Relaxed crystal structures

NdFeO3 (R-3c), relaxed in r2SCAN+U:
{"group": "R-3c", "cell": {"a": 5.569, "c": 13.231}, "sites": [["Nd", "6a", 0, 0, 0.25], ["Fe", "6b", 0, 0, 0], ["O", "18e", 0.5783, 0, 0.25]]}
